Relaxed surfaces of ZrFeSb (F-43m)

Miller indices refer to the conventional cell with roughly a = 6.2 Å. A slab's termination, or an adsorbate's site, needn't be the most stable one. Unless it was free, the lattice is the bulk crystal's, which may come from another functional.

A (210) slab (16 Fe, 16 Sb and 16 Zr atoms, net moment 19.3 μB), relaxed in r2SCAN:
48
Lattice="6.1718 0 0 0 13.8006 0 0 0 26.0405" pbc="T T F"
Fe 4.556 2.166 7.575
Sb 2.998 0.054 8.1
Sb 0.013 6.942 8.16
Zr 0.015 0.084 8.376
Zr 3.203 6.971 8.414
Fe 1.575 4.835 8.695
Fe 4.54 11.756 8.787
Sb 0.032 2.814 9.582
Zr 0.052 9.602 9.557
Sb 3.128 9.684 9.602
Zr 3.098 2.734 9.673
Fe 1.484 0.69 10.274
Fe 4.614 7.598 10.261
Zr 0.014 5.559 10.922
Zr 3.089 12.484 10.939
Sb 3.107 5.514 10.991
Sb 0.006 12.401 10.96
Fe 4.635 3.465 11.642
Fe 1.53 10.346 11.603
Zr 6.161 1.374 12.307
Zr 3.093 8.279 12.329
Sb 6.169 8.29 12.347
Sb 3.079 1.378 12.364
Fe 1.528 6.222 13.017
Fe 4.614 13.099 13.023
Zr 3.075 4.146 13.733
Sb 6.165 4.142 13.677
Zr 0.007 11.042 13.711
Sb 3.083 11.03 13.694
Fe 1.55 2.056 14.398
Fe 4.615 8.975 14.438
Sb 0.021 0.006 15.049
Zr 0.003 6.837 15.102
Sb 3.091 6.92 15.08
Zr 3.099 13.761 15.118
Fe 4.57 4.83 15.767
Fe 1.528 11.723 15.779
Zr 0.012 2.787 16.368
Sb 0.042 9.636 16.438
Sb 3.118 2.706 16.459
Zr 3.137 9.718 16.484
Fe 4.661 0.685 17.346
Fe 1.454 7.565 17.253
Zr 0.117 12.35 17.626
Zr 3.101 5.436 17.664
Sb 6.084 5.466 17.941
Sb 3.099 12.379 17.88
Fe 1.47 3.355 18.466
